Relaxed structures: I41/a CaZnF4(001) on P2/c GdTaO4(001)

1 cell of CaZnF4(001) on 1 of GdTaO4(001), with [010] along [100]; the film is strained by +4.2% and −1.9% in the plane and −0.6% along its normal. The learned potential PET-MAD placed the film on the substrate, for up to three pairs of terminations. DFT then relaxed up to 6 Å on each side of the interface, with the rest of the substrate held and the rest of the film rigid, and the same atoms of each slab alone.

The interface (7 Ca, 28 F, 7 Gd, 28 O, 7 Ta and 7 Zn atoms), relaxed in r2SCAN+rVV10:
84
Lattice="5.141 0 0 0 5.4617 0 0 0 50.4" pbc="T T F"
O 0.25 2.74 6.849
O 3.376 5.14 7.032
Gd 1.882 1.294 7.948
Ta 4.482 3.945 7.896
O 0.667 5.08 8.645
O 3.162 2.975 8.986
O 0.49 2.45 9.452
O 3.096 0.409 9.716
Ta 4.282 1.624 10.54
Gd 1.693 4.163 10.53
O 0.291 0.396 11.339
O 2.929 2.407 11.755
O 0.17 3.023 11.958
O 2.782 5.005 12.381
Gd 1.393 1.283 13.163
Ta 3.963 3.785 13.163
O 0.004 5.005 13.946
O 2.629 3.068 14.441
O 4.988 2.394 14.53
O 2.472 0.457 15.026
Ta 3.654 1.676 15.808
Gd 1.083 4.179 15.808
O 4.835 0.457 16.591
O 2.32 2.394 17.086
O 4.678 3.068 17.175
O 2.163 5.005 17.67
Gd 0.774 1.283 18.453
Ta 3.344 3.785 18.453
O 4.526 5.005 19.235
O 2.01 3.064 19.713
O 4.373 2.392 19.831
O 1.86 0.455 20.32
Ta 3.041 1.679 21.102
Gd 0.45 4.175 21.102
O 4.199 0.442 21.906
O 1.63 2.401 22.294
O 4.005 3.085 22.473
O 1.593 5.044 22.988
Gd 0.201 1.275 23.689
Ta 2.586 3.685 23.79
F 3.332 1.778 24.58
O 1.146 3.027 24.851
O 3.679 4.562 25.015
F 0.716 0.447 25.683
Zn 0.083 3.926 26.23
Ca 2.813 0.736 26.539
F 4.13 2.564 27.207
F 1.635 4.348 27.444
F 4.212 5.168 28.04
F 1.705 1.633 28.23
Ca 2.928 3.397 29.052
Zn 0.368 0.631 29.171
F 4.555 2.06 30.041
F 1.309 4.711 30.113
F 2.008 2.075 30.812
F 3.866 4.712 30.812
Zn 2.936 0.661 31.755
Ca 0.366 3.393 31.815
F 4.266 1.626 32.773
F 1.6 5.163 32.77
F 1.6 2.431 33.543
F 4.266 4.358 33.539
Ca 0.364 0.662 34.499
Zn 2.935 3.393 34.556
F 3.867 1.985 35.503
F 2.011 4.807 35.499
F 1.296 1.981 36.242
F 4.579 4.806 36.242
Ca 2.936 0.662 37.245
Zn 0.365 3.392 37.185
F 4.17 2.432 38.2
F 1.696 4.356 38.203
F 1.721 1.62 39.008
F 4.147 5.168 39.01
Zn 0.365 0.66 39.996
Ca 2.934 3.393 39.953
F 4.619 2.13 40.867
F 1.266 4.667 40.874
F 2.01 2.066 41.796
F 3.874 4.721 41.792
Ca 0.365 3.39 42.624
Zn 2.935 0.657 42.797
F 4.223 1.804 43.592
F 1.661 4.96 43.596

The strained slab of I41/a CaZnF4(001) alone (7 Ca, 28 F and 7 Zn atoms), relaxed in r2SCAN+rVV10:
42
Lattice="5.141 0 0 0 5.4617 0 0 0 32" pbc="T T F"
F 1.452 2.058 6.916
F 4.416 4.763 6.917
Zn 0.359 3.407 7.672
Ca 2.931 0.675 7.923
F 4.163 2.432 8.712
F 1.704 4.378 8.708
F 1.725 1.607 9.664
F 4.14 5.201 9.662
Ca 2.93 3.406 10.504
Zn 0.359 0.676 10.65
F 4.567 2.117 11.531
F 1.295 4.696 11.529
F 2.002 2.088 12.299
F 3.86 4.724 12.299
Zn 2.93 0.673 13.243
Ca 0.359 3.405 13.302
F 4.26 1.638 14.26
F 1.594 5.175 14.257
F 1.593 2.443 15.03
F 4.26 4.37 15.027
Ca 0.358 0.674 15.986
Zn 2.929 3.405 16.043
F 3.861 1.997 16.99
F 2.005 4.819 16.987
F 1.289 1.993 17.729
F 4.572 4.818 17.729
Ca 2.93 0.674 18.732
Zn 0.359 3.404 18.673
F 4.164 2.444 19.687
F 1.69 4.369 19.69
F 1.715 1.632 20.495
F 4.141 5.18 20.498
Ca 2.928 3.405 21.441
Zn 0.359 0.673 21.483
F 4.613 2.142 22.354
F 1.259 4.679 22.361
F 2.003 2.078 23.284
F 3.868 4.734 23.279
Ca 0.359 3.402 24.112
Zn 2.929 0.669 24.285
F 4.216 1.816 25.079
F 1.655 4.972 25.084
